Relaxed structures: In0.6875Ga0.3125As/In0.1875Ga0.8125As0.6875Sb0.3125 on InP(110)

Each layer is strained to the substrate's lattice, and an alloy is one quasirandom cell.

Bulk In0.1875Ga0.8125As0.6875Sb0.3125, strained in its (110) plane (11 As, 13 Ga, 3 In and 5 Sb atoms), relaxed in r2SCAN+rVV10:
32
Lattice="8.3226 0 0 0 11.77 0 0 0 8.3027" pbc="T T T"
Ga 4.262 0.084 1.034
In 8.311 5.811 1.018
Sb 2.165 10.29 0.986
In 8.212 0.032 1.143
As 2.179 4.34 1.069
As 6.153 4.313 1.056
Ga 4.183 5.752 1.113
As 6.149 10.206 1.076
As 4.187 1.53 3.113
Ga 2.114 2.958 3.13
Ga 6.223 2.973 3.147
As 4.272 7.165 3.104
In 2.118 8.62 3.148
Ga 6.188 8.718 3.068
As 8.315 1.653 3.175
As 8.201 7.272 3.191
Ga 8.301 0.151 5.084
Ga 4.195 5.779 5.105
Ga 4.185 0.19 5.201
As 2.1 4.437 5.166
As 6.224 4.407 5.183
Ga 8.282 5.841 5.2
Sb 6.231 10.335 5.156
Sb 2.088 10.42 5.218
Sb 8.31 1.64 7.209
Ga 6.132 3.051 7.245
As 8.297 7.363 7.185
Ga 2.004 8.757 7.212
As 4.198 1.549 7.274
Ga 2.209 3.04 7.257
Sb 4.169 7.271 7.26
Ga 6.295 8.833 7.319

A superlattice of the two layers (54 As, 36 Ga, 28 In and 10 Sb atoms), relaxed in r2SCAN:
128
Lattice="8.3226 0 0 0 11.77 0 0 0 33.5684" pbc="T T T"
In 4.177 11.745 0.904
As 2.078 4.334 0.991
As 6.235 4.309 0.992
In 8.303 5.884 0.971
As 2.083 10.189 1.039
As 6.227 10.109 1.128
In 4.172 5.862 1.213
In 8.298 11.702 1.189
As 4.156 1.339 3.141
As 8.229 7.373 3.122
In 2.077 2.895 3.196
In 6.241 2.884 3.199
Ga 6.246 8.788 3.248
In 2.082 8.804 3.251
As 0 1.316 3.415
As 4.255 7.348 3.37
As 2.186 4.504 5.283
As 6.142 4.475 5.292
In 8.309 5.929 5.293
As 6.337 10.15 5.34
In 4.182 11.644 5.307
Ga 4.183 5.939 5.374
As 1.986 10.233 5.434
Ga 8.304 11.641 5.4
As 8.311 1.336 7.359
As 4.17 1.385 7.423
In 2.078 2.919 7.382
In 6.245 2.914 7.376
As 0.003 7.447 7.423
As 4.164 7.398 7.37
Ga 2.082 8.778 7.403
Ga 6.245 8.775 7.421
As 2.094 10.135 9.433
In 8.307 5.908 9.536
As 6.253 4.335 9.551
As 2.075 4.368 9.567
In 4.183 5.914 9.571
As 6.233 10.044 9.568
In 4.187 11.659 9.555
In 8.302 11.652 9.552
As 4.157 1.35 11.723
In 2.077 2.908 11.744
In 6.253 2.882 11.726
As 8.235 7.366 11.689
In 2.086 8.789 11.662
Ga 6.249 8.768 11.712
As 0.01 1.286 11.789
As 4.257 7.333 11.801
As 2.195 4.5 13.837
As 6.145 4.474 13.805
Ga 4.194 5.935 13.827
As 6.331 10.149 13.792
As 1.996 10.223 13.838
Ga 8.308 11.642 13.809
In 8.311 5.927 13.86
In 4.184 11.647 13.882
As 8.31 1.415 15.722
Ga 2.117 8.743 15.783
In 2.131 2.913 15.939
In 6.218 2.945 15.901
As 4.182 7.323 15.878
Ga 6.212 8.818 15.892
As 8.313 7.486 15.964
As 4.205 1.335 16.052
Ga 4.19 5.873 17.939
Sb 2.171 10.287 17.879
In 8.217 0.059 17.952
In 8.316 5.889 18.045
As 6.152 10.206 17.983
Ga 4.268 0.031 18.122
As 2.181 4.438 18.086
As 6.162 4.408 18.067
As 8.315 1.694 20.018
As 4.271 7.218 19.996
Ga 6.194 8.762 20.004
As 4.188 1.579 20.103
Ga 2.12 3.019 20.106
Ga 6.221 3.031 20.117
In 2.108 8.665 20.081
As 8.198 7.33 20.207
Ga 8.301 0.207 21.958
Ga 4.193 5.823 22.01
As 2.097 4.482 22.135
Sb 6.23 10.392 22.086
Ga 4.187 0.246 22.177
As 6.224 4.45 22.151
Ga 8.278 5.881 22.183
Sb 2.09 10.476 22.152
Sb 8.308 1.673 24.116
As 8.295 7.419 24.146
As 4.195 1.6 24.234
Ga 2.202 3.082 24.208
Ga 6.133 3.095 24.205
Sb 4.166 7.328 24.169
Ga 1.998 8.816 24.159
Ga 6.296 8.888 24.256
Ga 4.257 0.128 26.269
As 2.175 4.395 26.305
As 6.154 4.373 26.302
Ga 4.179 5.812 26.334
In 8.312 5.87 26.272
Sb 2.166 10.326 26.263
As 6.144 10.257 26.323
In 8.213 0.077 26.376
As 4.182 1.579 28.323
As 4.27 7.208 28.343
Ga 6.18 8.774 28.329
As 8.308 1.703 28.417
Ga 2.111 3.006 28.353
Ga 6.216 3.027 28.383
As 8.199 7.34 28.43
In 2.123 8.677 28.459
Ga 8.294 0.199 30.33
Ga 4.178 0.242 30.393
As 2.08 4.489 30.372
As 6.231 4.454 30.423
Ga 4.184 5.823 30.351
Ga 8.283 5.893 30.412
Sb 6.229 10.388 30.428
Sb 2.078 10.478 30.543
As 4.161 1.65 32.401
Ga 2.154 3.089 32.435
As 8.314 7.397 32.398
Sb 8.307 1.607 32.516
Ga 6.152 3.069 32.461
Sb 4.148 7.392 32.458
Ga 1.971 8.849 32.585
Ga 6.328 8.841 32.581
